Computed properties of Nb4Ag (Fmmm)

Nb4Ag was built from Nb4Au (Fmmm; itself a constructed crystal) by replacing Au by Ag.

The geometry is from r2SCAN (VASP, 500 eV cutoff) under symmetry constraints. Values from PBEsol (VASP) and the machine-learned potential MACE-MPA-0 follow a separate relaxation.

Computing times, on virtual CPUs of a shared AMD EPYC server
Method | k-points | One run
r2SCAN (VASP) | 14×14×14 | 3.9 min on 16 CPUs
PBEsol (VASP) | 14×14×14 | 3 min on 6 CPUs
MS2 (VASP) | 14×14×14 | 7.5 min on 6 CPUs
MACE-MPA-0 | n/a | under 1 s on 1 CPU
One run is the wall time to compute the 5-atom cell from scratch, at fixed geometry with those k-points, plus any analysis of its bands, orbitals and charges, which differs between methods.

The density of states is a broadened average over interpolated bands, and can be 20% or more from the value at the Fermi level itself. The k-mesh alone can make changes of about 3% in the density of states, so its trend here is hardly resolved.

The crystal is orthorhombic (Fmmm). Its primitive cell in extended XYZ format, in Å:
5
Lattice="0 1.6824 2.2078 0 -1.6824 2.2078 11.9654 1.6824 0" pbc="T T T"
Nb 4.786 1.682 2.208
Nb 7.18 0 2.208
Nb 9.556 1.682 2.208
Nb 2.409 0 2.208
Ag 0 0 0

Property | r2SCAN | PBEsol | MACE-MPA-0
Formation energy (eV/atom) | 0.052 | 0.040 | 0.029
Volume per atom (Å³) | 17.78 | 17.27 | 18.11
Bulk modulus (GPa) | n/a | n/a | 167
Density of states at E_F (states/eV per atom) | 0.87 | 0.85 | n/a

It has no band gap in r2SCAN, and the states at the Fermi level are mainly Nb d.

At 0 K, MACE-MPA-0 finds no imaginary vibration in a supercell of 80 atoms. In r2SCAN it is unstable against its elements.